Relaxed structures from a DFT study of a Si dangling bond (backed by three Si) near the interface of Al2O3 on Si(001)

They can include metastable forms and reference structures, such as a clean host or a free molecule. Learned potentials proposed many of the starting structures, and made any amorphous part.

A reaction's end (Al54H5O93Si104, charge +1), relaxed in r2SCAN:
256
Lattice="10.8885 0 0 0 10.8885 0 0.0498 0.3116 31.9149" pbc="T T T"
O 1.461 4.25 0.014
O 4.036 7.089 0.104
Si 0.245 5.299 0.52
Si 5.109 5.92 0.534
Si 6.004 10.432 0.487
Si 8.372 2.578 0.552
Si 7.734 8.763 0.634
Si 10.697 0.433 0.683
Si 2.567 3.193 0.691
Si 3.045 8.252 0.709
Si 6.864 1.337 1.84
Si 1.385 6.963 1.806
Si 6.806 6.975 1.839
Si 9.571 4.167 1.868
Si 9.49 9.693 1.883
Si 1.432 1.553 1.952
Si 4.105 4.343 1.984
Si 4.311 9.681 1.994
Si 2.841 0.157 3.229
Si 5.513 2.839 3.151
Si 8.207 5.59 3.158
Si 0.032 8.312 3.172
Si 8.204 0.136 3.347
Si 0.007 2.857 3.319
Si 2.707 5.662 3.312
Si 5.54 8.271 3.37
Si 6.856 4.218 4.541
Si 1.415 9.676 4.547
Si 4.153 1.539 4.598
Si 1.381 4.249 4.643
Si 9.556 6.957 4.562
Si 9.564 1.502 4.68
Si 4.104 6.962 4.673
Si 6.877 9.643 4.707
Si 5.49 5.562 5.947
Si 0.069 0.126 5.962
Si 5.486 0.159 5.989
Si 2.768 2.876 5.966
Si 8.19 2.891 5.978
Si 0.018 5.613 5.973
Si 2.745 8.339 5.98
Si 8.242 8.283 6.013
Si 1.409 1.5 7.332
Si 4.13 4.229 7.324
Si 9.555 4.246 7.341
Si 6.843 6.921 7.337
Si 1.394 6.968 7.34
Si 4.108 9.685 7.344
Si 9.605 9.668 7.34
Si 6.846 1.521 7.353
Si 2.75 0.141 8.712
Si 8.232 0.145 8.688
Si 0.028 2.861 8.686
Si 5.474 2.884 8.698
Si 2.773 5.593 8.68
Si 8.203 5.588 8.716
Si 0.051 8.324 8.713
Si 5.478 8.305 8.685
Si 4.117 1.511 10.039
Si 1.398 4.231 10.028
Si 6.862 9.666 10.036
Si 9.565 1.505 10.087
Si 6.843 4.226 10.072
Si 4.13 6.94 10.069
Si 9.562 6.98 10.054
Si 1.39 9.675 10.096
Si 5.519 0.175 11.365
Si 2.738 2.85 11.386
Si 8.17 2.851 11.445
Si 0.037 5.608 11.372
Si 5.528 5.609 11.444
Si 2.755 8.292 11.425
Si 8.202 8.317 11.439
Si 0.02 0.137 11.477
Si 4.154 4.175 12.698
Si 9.531 4.286 12.715
Si 4.18 9.686 12.675
Si 1.394 1.52 12.808
Si 6.823 1.476 12.847
Si 1.373 6.927 12.786
Si 6.895 6.961 12.858
Si 9.508 9.678 12.854
Si 2.817 5.518 14.015
Si 10.833 2.938 14.068
Si 5.518 8.417 14.107
Si 2.848 10.995 14.057
Si 5.438 2.858 14.173
Si 8.262 5.565 14.235
Si 10.859 8.266 14.166
Si 8.135 11.021 14.291
Si 4.141 6.97 15.271
Si 1.435 9.657 15.35
Si 1.427 4.2 15.374
Si 9.479 1.655 15.535
Si 6.809 4.193 15.546
Si 4.087 1.47 15.572
Si 9.578 6.94 15.695
Si 6.747 9.668 15.735
Si 0.469 0.598 16.378
Si 2.143 2.289 16.572
Si 2.664 8.139 16.623
Si 5.667 5.896 16.66
Si 0.506 5.822 16.762
Si 7.951 8.082 17.046
Si 5.563 0.417 17.102
Si 7.923 2.723 17.052
O 1.562 7.025 17.188
O 6.831 6.884 17.333
O 6.936 1.374 17.529
H 0.208 0.275 17.825
H 4.857 5.355 17.77
O 3.577 8.741 17.803
O 0.428 5.045 18.215
O 2.116 2.341 18.277
O 8.507 8.731 18.416
O 8.298 3.318 18.492
O 5.151 0.381 18.75
H 10.478 1.907 18.668
Al 1.138 3.684 19.205
Al 1.619 0.781 19.253
O 1.481 9.982 19.277
Al 6.979 0.87 19.411
O 0.11 2.031 19.49
O 2.57 4.704 19.539
Al 3.723 8.274 19.455
O 8.753 0.598 19.614
O 5.416 7.626 19.599
O 5.489 4.679 19.828
Al 1.184 6.055 19.765
O 7.936 5.623 19.856
Al 6.276 6.181 20.009
O 2.251 7.475 20.022
Al 8.62 9.604 19.951
Al 7.577 3.796 20.145
O 10.7 7.175 20.133
O 6.575 2.282 20.328
O 6.883 10.151 20.325
Al 4.403 0.21 20.432
Al 0.849 8.755 20.383
O 2.83 1.055 20.512
Al 3.951 4.433 20.562
O 0.361 4.609 20.578
Al 9.695 1.569 20.736
Al 9.115 6.634 20.722
O 4.256 9.403 20.714
O 10.162 9.623 20.805
Al 5.995 8.702 20.997
O 8.083 8.106 21.101
O 9.052 3.149 21.164
O 4.142 3.025 21.599
O 6.103 6.634 21.77
O 5.199 0.734 21.935
O 10.719 0.94 21.971
O 3.424 5.489 21.982
Al 2.834 1.902 22.088
Al 5.85 2.5 22.075
O 6.923 4.062 22.062
Al 10.459 4.425 22.147
O 1.384 9.216 22.115
O 9.106 5.673 22.23
O 1.542 3.103 22.373
Al 10.65 10.031 22.516
Al 4.655 6.469 22.75
O 6.214 9.141 22.751
O 7.386 1.663 22.876
Al 8.217 8.447 22.906
Al 6.663 10.929 22.909
Al 8.32 3.136 22.99
Al 2.192 4.639 22.968
O 0.736 5.602 23.044
Al 7.218 5.579 23.113
O 10.009 8.304 23.18
O 8.362 10.228 23.217
O 3.986 7.965 23.259
O 2.202 0.879 23.352
O 10.077 3.139 23.426
Al 2.44 8.783 23.418
Al 0.447 1.788 23.532
O 5.312 2.728 23.96
O 5.493 5.567 23.977
Al 10.919 6.989 23.953
O 7.661 7.147 23.961
O 10.715 10.875 24.199
O 7.963 4.351 24.314
Al 4.991 9.18 24.291
O 3.014 4.111 24.406
O 5.758 10.835 24.508
O 1.474 7.854 24.573
Al 4.765 4.203 24.714
O 3.232 9.766 24.728
Al 9.115 10.521 24.825
Al 2.202 0.46 25.117
Al 5.109 1.432 25.107
O 1.073 2.061 25.298
O 10.256 6.157 25.353
Al 8.878 5.063 25.608
O 5.713 8.28 25.645
O 3.483 1.593 25.725
Al 7.405 7.683 25.661
O 8.538 9.076 25.672
Al 2.325 3.19 25.869
O 8.565 0.648 26.17
Al 2.006 8.44 26.206
O 7.718 6.091 26.444
O 1.439 10.231 26.417
O 4.485 4.346 26.484
O 1.855 4.94 26.497
O 5.903 2.048 26.566
O 9.884 4.221 26.813
O 3.474 7.441 26.762
Al 0.292 5.743 26.916
Al 3.379 5.706 27.07
Al 7.374 1.39 27.189
O 0.805 7.523 27.177
Al 5.183 8.108 27.418
Al 8.232 9.759 27.356
Al 4.73 2.872 27.683
O 7.271 8.284 27.659
Al 0.416 10.864 27.742
O 2.722 2.915 27.75
O 9.942 9.723 27.935
Al 9.69 2.984 28.009
O 7.978 2.659 28.195
Al 7.623 6.585 28.174
O 7.061 10.892 28.203
O 10.623 1.518 28.34
O 5.665 6.551 28.269
O 4.692 9.436 28.363
O 9.453 6.874 28.509
Al 10.644 8.134 28.476
O 0.539 5.221 28.677
O 4.433 1.358 28.76
Al 2.704 1.542 28.949
Al 1.917 4.193 28.947
O 3.32 5.286 28.853
O 1.807 10.935 28.923
O 5.606 3.786 28.955
Al 5.46 10.76 29.115
O 7.972 5.228 29.3
Al 5.007 5.409 29.424
Al 7.284 3.646 29.542
Al 9.827 5.41 29.62
O 9.93 3.52 29.693
O 1.655 2.673 29.921
O 0.565 8.587 29.875
Al 10.851 2.066 30.196
Al 1.409 9.939 30.373
O 5.71 10.925 30.831
O 0.397 0.419 31.032
O 5.537 5.552 31.038
O 7.542 3.16 31.157
O 10.309 6.029 31.16
H 8.204 8.695 31.164
H 3.445 2.885 31.533
O 2.636 9.61 31.488
O 9.788 1.979 31.882

A reaction's end (Al54H5O93Si104, charge +1), relaxed in r2SCAN:
256
Lattice="10.8885 0 0 0 10.8885 0 0.0498 0.3116 31.9149" pbc="T T T"
O 1.454 4.258 0.005
O 4.033 7.096 0.096
Si 8.361 2.582 0.546
Si 0.236 5.303 0.511
Si 5.102 5.924 0.526
Si 5.997 10.437 0.481
Si 7.729 8.77 0.625
Si 10.688 0.438 0.68
Si 2.56 3.2 0.679
Si 3.039 8.257 0.702
Si 6.857 1.342 1.835
Si 1.378 6.968 1.796
Si 6.801 6.98 1.828
Si 1.427 1.56 1.942
Si 9.564 4.171 1.861
Si 9.483 9.698 1.878
Si 4.098 4.348 1.976
Si 4.305 9.687 1.986
Si 5.509 2.847 3.143
Si 8.204 5.598 3.149
Si 2.838 0.166 3.22
Si 0.03 8.32 3.164
Si 8.199 0.143 3.342
Si 0.004 2.864 3.311
Si 2.703 5.67 3.303
Si 5.538 8.277 3.361
Si 6.854 4.226 4.532
Si 1.413 9.685 4.538
Si 4.151 1.547 4.589
Si 1.378 4.257 4.634
Si 9.554 6.965 4.552
Si 9.562 1.51 4.672
Si 4.102 6.97 4.664
Si 6.874 9.65 4.699
Si 5.49 5.571 5.938
Si 0.069 0.136 5.954
Si 5.485 0.169 5.98
Si 2.767 2.886 5.957
Si 8.19 2.901 5.969
Si 0.017 5.623 5.964
Si 8.243 8.292 6.003
Si 2.744 8.351 5.971
Si 1.411 1.511 7.322
Si 6.847 1.531 7.344
Si 4.131 4.238 7.314
Si 9.555 4.257 7.332
Si 6.845 6.932 7.327
Si 1.395 6.978 7.33
Si 4.108 9.698 7.336
Si 9.606 9.678 7.33
Si 2.754 0.158 8.705
Si 8.235 0.156 8.677
Si 0.033 2.874 8.675
Si 5.476 2.895 8.69
Si 2.776 5.605 8.668
Si 8.206 5.6 8.707
Si 0.054 8.336 8.703
Si 5.481 8.317 8.673
Si 4.121 1.527 10.037
Si 1.404 4.243 10.019
Si 9.567 6.992 10.046
Si 6.865 9.677 10.024
Si 9.571 1.517 10.073
Si 6.846 4.238 10.061
Si 4.134 6.953 10.055
Si 1.394 9.688 10.084
Si 5.526 0.187 11.357
Si 2.745 2.87 11.386
Si 8.178 2.865 11.429
Si 0.049 5.623 11.362
Si 5.531 5.624 11.432
Si 2.764 8.308 11.41
Si 8.204 8.331 11.428
Si 0.027 0.152 11.463
Si 4.159 4.203 12.701
Si 9.541 4.3 12.698
Si 4.186 9.698 12.668
Si 1.4 1.534 12.799
Si 6.833 1.493 12.831
Si 1.385 6.949 12.773
Si 6.897 6.974 12.847
Si 9.511 9.697 12.837
Si 2.824 5.553 14.024
Si 2.861 11.012 14.049
Si 10.838 2.95 14.053
Si 10.864 8.285 14.142
Si 5.531 8.437 14.104
Si 5.454 2.874 14.157
Si 8.271 5.577 14.214
Si 8.149 0.157 14.278
Si 4.178 6.986 15.296
Si 1.433 9.679 15.332
Si 1.435 4.209 15.355
Si 9.497 1.665 15.531
Si 6.844 4.186 15.53
Si 4.109 1.487 15.556
Si 9.59 6.955 15.663
Si 6.769 9.688 15.725
Si 0.495 0.636 16.381
Si 2.176 2.32 16.556
Si 5.719 5.89 16.649
Si 2.641 8.133 16.593
Si 0.488 5.808 16.74
Si 7.986 8.103 17.026
Si 5.583 0.436 17.095
Si 7.953 2.723 17.061
O 1.552 7.016 17.154
O 6.883 6.889 17.292
O 6.951 1.381 17.533
H 0.202 0.4 17.832
H 4.927 5.347 17.77
O 3.341 8.83 17.901
O 2.172 2.386 18.236
O 0.387 5.059 18.201
O 8.538 8.742 18.401
O 8.286 3.339 18.495
H 2.04 9.61 18.572
O 5.154 0.364 18.733
Al 1.578 0.94 19.248
Al 1.001 3.65 19.237
O 1.426 10.008 19.241
Al 6.995 0.871 19.419
O 5.443 7.605 19.504
Al 3.761 8.18 19.475
O 8.757 0.597 19.624
O 2.456 4.682 19.59
O 0.293 2.065 19.672
O 5.372 4.687 19.821
Al 1.126 6.036 19.75
O 7.893 5.602 19.864
Al 8.628 9.623 19.937
Al 6.228 6.135 19.994
O 2.212 7.482 20.006
O 10.664 7.189 20.129
Al 7.616 3.764 20.159
O 6.56 2.287 20.32
O 6.876 10.131 20.302
Al 4.427 11.05 20.426
O 2.834 0.965 20.499
Al 0.802 8.696 20.456
Al 9.792 1.602 20.644
Al 3.863 4.409 20.569
O 0.222 4.678 20.566
Al 9.088 6.605 20.723
O 4.27 9.344 20.7
O 10.182 9.639 20.786
Al 6.035 8.649 20.989
O 8.081 8.104 21.095
O 9.047 3.129 21.179
O 4.092 2.992 21.587
O 6.043 6.69 21.723
O 5.208 0.708 21.918
O 10.614 0.93 22.031
Al 2.763 1.888 22.043
O 6.899 4.064 22.049
O 3.388 5.486 21.99
Al 5.819 2.491 22.064
O 1.365 9.222 22.118
Al 10.426 4.417 22.158
O 9.057 5.669 22.246
O 1.493 3.121 22.344
Al 10.598 10.047 22.534
Al 4.626 6.471 22.738
O 6.223 9.134 22.748
O 7.347 1.664 22.896
Al 8.194 8.442 22.907
Al 6.66 10.924 22.907
Al 8.303 3.112 22.985
Al 2.155 4.637 22.973
O 0.705 5.606 23.048
Al 7.216 5.559 23.12
O 9.991 8.294 23.164
O 8.37 10.225 23.216
O 2.15 0.892 23.336
O 3.964 7.966 23.262
Al 2.42 8.785 23.427
Al 0.4 1.786 23.539
O 10.05 3.153 23.457
O 5.274 2.727 23.945
O 5.477 5.559 23.947
Al 10.895 6.988 23.961
O 7.634 7.138 23.957
O 10.718 10.84 24.241
O 7.93 4.332 24.319
Al 4.975 9.181 24.284
O 2.983 4.111 24.405
O 5.743 10.831 24.502
O 1.45 7.856 24.579
Al 4.739 4.203 24.699
O 3.214 9.786 24.706
Al 9.104 10.51 24.837
Al 2.164 0.457 25.104
Al 5.08 1.428 25.09
O 1.04 2.056 25.302
O 10.229 6.152 25.356
Al 8.854 5.049 25.605
O 5.688 8.276 25.642
O 3.452 1.59 25.708
Al 7.379 7.674 25.659
O 8.515 9.064 25.67
Al 2.301 3.18 25.863
O 8.543 0.636 26.174
Al 1.977 8.432 26.219
O 7.696 6.084 26.441
O 1.431 10.22 26.425
O 4.469 4.349 26.472
O 1.832 4.934 26.501
O 5.877 2.042 26.553
O 9.862 4.214 26.813
O 3.45 7.439 26.761
Al 0.267 5.735 26.917
Al 3.36 5.702 27.064
Al 7.346 1.384 27.181
O 0.777 7.514 27.181
Al 5.162 8.106 27.416
Al 8.208 9.754 27.354
O 2.708 2.912 27.743
Al 4.71 2.87 27.672
O 7.247 8.278 27.655
Al 0.398 10.857 27.741
O 9.92 9.717 27.931
Al 9.665 2.974 28.005
O 7.953 2.651 28.189
Al 7.6 6.579 28.171
O 7.035 10.886 28.198
O 10.602 1.511 28.338
O 5.643 6.546 28.263
O 4.67 9.429 28.368
O 9.426 6.872 28.513
Al 10.619 8.13 28.48
O 0.515 5.217 28.676
O 4.416 1.355 28.753
O 3.3 5.284 28.847
Al 2.687 1.54 28.944
O 5.584 3.782 28.948
Al 1.897 4.191 28.936
O 1.79 10.935 28.922
Al 5.439 10.756 29.113
O 7.949 5.221 29.295
Al 4.987 5.405 29.418
Al 7.261 3.639 29.537
Al 9.804 5.404 29.618
O 9.907 3.514 29.688
O 1.637 2.674 29.913
O 0.546 8.589 29.873
Al 10.835 2.064 30.191
Al 1.394 9.94 30.371
O 5.697 10.93 30.826
O 0.384 0.42 31.03
O 5.523 5.551 31.03
O 7.526 3.159 31.153
O 10.292 6.027 31.155
H 8.202 8.706 31.155
H 3.437 2.896 31.518
O 2.627 9.613 31.479
O 9.778 1.982 31.878

A reaction's end (Al54H5O93Si104, charge +1), relaxed in HSE06:
256
Lattice="10.8885 0 0 0 10.8885 0 0.0498 0.3116 31.9149" pbc="T T T"
O 1.435 4.233 0.059
O 4.018 7.083 0.122
Si 0.225 5.288 0.531
Si 5.095 5.917 0.533
Si 5.993 10.424 0.496
Si 8.364 2.575 0.552
Si 10.687 0.446 0.688
Si 2.545 3.184 0.717
Si 3.024 8.24 0.723
Si 7.724 8.766 0.658
Si 6.857 1.333 1.841
Si 1.369 6.953 1.817
Si 6.788 6.974 1.846
Si 9.551 4.165 1.88
Si 9.483 9.702 1.893
Si 1.415 1.552 1.978
Si 4.099 4.339 1.988
Si 4.296 9.676 1.996
Si 2.835 0.156 3.237
Si 5.511 2.838 3.152
Si 8.193 5.593 3.164
Si 0.026 8.317 3.177
Si 10.882 2.862 3.331
Si 2.702 5.66 3.316
Si 8.198 0.142 3.352
Si 5.53 8.273 3.373
Si 6.849 4.219 4.545
Si 4.151 1.541 4.598
Si 1.376 4.251 4.646
Si 9.549 6.961 4.561
Si 1.411 9.676 4.552
Si 9.555 1.506 4.689
Si 4.097 6.964 4.677
Si 6.872 9.646 4.705
Si 5.488 5.566 5.946
Si 0.068 0.132 5.961
Si 5.485 0.165 5.987
Si 2.767 2.881 5.964
Si 8.186 2.898 5.982
Si 0.016 5.621 5.971
Si 2.742 8.345 5.983
Si 8.24 8.289 6.01
Si 1.411 1.506 7.327
Si 4.13 4.233 7.32
Si 9.556 4.254 7.338
Si 6.844 6.928 7.331
Si 1.393 6.973 7.338
Si 4.109 9.694 7.342
Si 9.605 9.673 7.335
Si 6.845 1.526 7.352
Si 2.756 0.154 8.707
Si 8.237 0.153 8.68
Si 0.035 2.871 8.677
Si 5.476 2.892 8.694
Si 2.778 5.601 8.672
Si 8.208 5.599 8.71
Si 0.055 8.334 8.707
Si 5.483 8.314 8.675
Si 4.122 1.523 10.039
Si 1.408 4.238 10.02
Si 9.569 6.989 10.047
Si 6.869 9.674 10.024
Si 9.575 1.514 10.074
Si 6.848 4.236 10.06
Si 4.137 6.95 10.055
Si 1.398 9.685 10.085
Si 5.531 0.185 11.353
Si 2.748 2.867 11.387
Si 8.182 2.865 11.424
Si 0.055 5.621 11.358
Si 5.536 5.623 11.429
Si 2.769 8.306 11.408
Si 8.209 8.328 11.426
Si 0.033 0.151 11.462
Si 4.164 4.202 12.696
Si 9.547 4.297 12.689
Si 4.193 9.695 12.661
Si 1.405 1.53 12.8
Si 6.838 1.493 12.823
Si 1.391 6.946 12.767
Si 6.902 6.971 12.844
Si 9.518 9.695 12.83
Si 10.841 2.948 14.045
Si 2.831 5.552 14.018
Si 2.874 11.011 14.043
Si 5.462 2.876 14.149
Si 10.872 8.282 14.133
Si 5.537 8.434 14.097
Si 8.281 5.576 14.204
Si 8.157 0.157 14.263
Si 1.438 4.207 15.341
Si 4.188 6.98 15.29
Si 1.447 9.673 15.317
Si 4.12 1.488 15.545
Si 9.503 1.662 15.517
Si 6.857 4.187 15.518
Si 9.6 6.953 15.652
Si 6.782 9.691 15.706
Si 0.509 0.635 16.353
Si 2.181 2.318 16.535
Si 5.74 5.893 16.639
Si 2.648 8.127 16.586
Si 0.496 5.804 16.733
Si 7.962 2.719 17.048
Si 7.999 8.11 17.009
Si 5.603 0.438 17.078
O 1.556 7.012 17.129
O 6.892 6.906 17.268
O 6.968 1.378 17.517
H 0.225 0.395 17.807
H 4.97 5.344 17.772
O 3.337 8.815 17.901
O 2.16 2.383 18.214
O 0.405 5.06 18.196
O 8.549 8.747 18.383
O 8.293 3.33 18.481
H 2.036 9.603 18.577
O 5.176 0.361 18.713
Al 1.588 0.937 19.237
Al 1.005 3.642 19.231
O 1.426 10.006 19.24
Al 7.008 0.867 19.406
O 5.435 7.581 19.529
Al 3.758 8.171 19.473
O 8.765 0.585 19.621
O 2.453 4.668 19.605
O 0.304 2.054 19.671
O 5.356 4.681 19.821
Al 1.124 6.023 19.75
O 7.888 5.586 19.863
Al 8.631 9.612 19.927
Al 6.224 6.113 20.018
O 2.206 7.474 20.001
Al 7.63 3.748 20.148
O 10.663 7.174 20.129
O 6.567 2.28 20.306
O 6.883 10.123 20.287
Al 4.447 11.05 20.403
O 2.854 0.965 20.476
Al 0.798 8.683 20.453
Al 9.802 1.589 20.639
Al 3.86 4.397 20.581
O 0.219 4.663 20.558
Al 9.085 6.592 20.718
O 4.278 9.348 20.677
O 10.18 9.621 20.784
Al 6.038 8.651 20.976
O 8.077 8.092 21.084
O 9.05 3.113 21.168
O 4.098 2.979 21.592
O 6.058 6.66 21.741
O 5.219 0.701 21.9
O 10.618 0.912 22.023
Al 2.774 1.868 22.034
O 6.907 4.048 22.043
O 3.393 5.473 22.002
Al 5.83 2.48 22.054
O 1.361 9.199 22.116
Al 10.427 4.409 22.151
O 9.06 5.657 22.238
O 1.509 3.102 22.347
Al 10.598 10.032 22.531
Al 4.634 6.457 22.746
O 6.223 9.124 22.734
O 7.35 1.653 22.888
Al 8.194 8.428 22.899
Al 6.66 10.913 22.896
Al 8.308 3.103 22.971
Al 2.158 4.619 22.976
O 0.708 5.589 23.041
Al 7.218 5.548 23.112
O 9.989 8.279 23.163
O 8.366 10.209 23.211
O 2.152 0.867 23.319
O 3.968 7.956 23.252
O 10.057 3.137 23.436
Al 2.42 8.768 23.422
Al 0.411 1.773 23.522
O 5.281 2.716 23.944
O 5.481 5.542 23.952
Al 10.899 6.973 23.954
O 7.635 7.127 23.951
O 10.714 10.828 24.234
O 7.947 4.324 24.307
Al 4.974 9.169 24.276
O 2.984 4.111 24.416
O 5.735 10.818 24.483
O 1.454 7.838 24.573
Al 4.743 4.186 24.696
O 3.209 9.764 24.7
Al 9.103 10.488 24.83
Al 2.162 0.44 25.09
Al 5.086 1.415 25.083
O 1.053 2.041 25.283
O 10.249 6.128 25.35
Al 8.866 5.039 25.596
O 5.691 8.269 25.635
O 3.456 1.569 25.683
Al 7.381 7.663 25.652
O 8.52 9.044 25.659
Al 2.323 3.149 25.854
O 8.525 0.599 26.173
Al 1.983 8.418 26.212
O 7.713 6.076 26.431
O 1.441 10.208 26.428
O 4.484 4.332 26.468
O 1.844 4.895 26.542
O 5.877 2.016 26.555
O 9.865 4.2 26.808
O 3.456 7.422 26.755
Al 0.273 5.72 26.917
Al 3.383 5.687 27.061
Al 7.346 1.362 27.189
O 0.784 7.499 27.174
Al 8.213 9.746 27.337
Al 5.176 8.095 27.414
O 7.253 8.265 27.638
O 2.74 2.88 27.725
Al 4.727 2.856 27.679
Al 0.41 10.841 27.75
O 9.925 9.708 27.908
Al 9.671 2.964 28.004
O 7.96 2.634 28.185
Al 7.613 6.568 28.16
O 7.045 10.868 28.207
O 10.613 1.503 28.334
O 5.655 6.533 28.255
O 4.691 9.412 28.374
O 9.432 6.866 28.517
Al 10.621 8.124 28.464
O 0.515 5.208 28.673
O 4.431 1.343 28.768
O 3.318 5.264 28.834
Al 2.704 1.534 28.947
O 5.603 3.772 28.95
Al 1.907 4.181 28.866
O 1.799 10.936 28.931
Al 5.451 10.738 29.126
O 7.962 5.211 29.284
Al 5.001 5.394 29.416
Al 7.283 3.628 29.537
Al 9.814 5.397 29.619
O 9.909 3.502 29.682
O 0.538 8.615 29.848
O 1.649 2.687 29.882
Al 10.855 2.067 30.184
Al 1.394 9.943 30.38
O 5.703 10.906 30.84
O 0.4 0.436 31.042
O 5.513 5.559 31.032
O 7.537 3.161 31.158
O 10.301 6.005 31.161
H 8.203 8.698 31.194
H 3.397 2.863 31.549
O 2.6 9.588 31.503
O 9.784 1.987 31.887
